Li2ZnVO4 (P-6m2)

The formula and the starting structure were drawn at random, so another structure may well be more stable.

Method
Structure relaxed by PBE in the program VASP. Relaxed separately: the machine-learned potential PET-OMat-S and WC (Quantum ESPRESSO).

Computing times, on virtual CPUs of a shared server
Method | k-points | One run
PBE (VASP) | 13×13×5 | not given
WC (Quantum ESPRESSO) | 13×13×5 | 88 s on 8 CPUs
r2SCAN (VASP) | 13×13×5 | not given
PET-OMat-S | n/a | under 1 s on 1 CPU
One run is the wall time to compute the 8-atom cell from scratch, at fixed geometry with those k-points, plus any analysis of its bands, orbitals and charges, which differs between methods.

The density of states is a broadened average over interpolated bands, and can be 20% or more from the value at the Fermi level itself. The orbitals' densities at the program's own Fermi level add up to more than the PBE density of states. Two such values in three are over 10% too low, and some by half.

Structure
The crystal is hexagonal (P-6m2). Its primitive cell in JSON:
{"lattice_angstrom": [[3.3973, 0.0, 0.0], [-1.6986, 2.9421, 0.0], [0.0, 0.0, 8.3265]], "species": ["Li", "Li", "O", "O", "O", "O", "V", "Zn"], "fractional": [[0.3333, 0.6667, 0.244], [0.3333, 0.6667, 0.756], [0.3333, 0.6667, 0.0], [0.0, 0.0, 0.2841], [0.3333, 0.6667, 0.5], [0.0, 0.0, 0.7159], [0.0, 0.0, 0.5], [0.0, 0.0, 0.0]]}

Properties
Property | Method and value
Formation energy (eV/atom) | PBE gives −1.987
Volume per atom (Å³) | PBE gives 10.40, PET-OMat-S gives 10.69, WC gives 10.03
Bulk modulus (GPa) | PET-OMat-S gives 111
Density of states at E_F (states/eV per atom) | PBE gives 0.08, WC gives 0.08

It has no band gap in PBE, and the states at the Fermi level are mainly V d.

Stability
At 0 K, PET-OMat-S finds no imaginary vibration in a supercell of 32 atoms.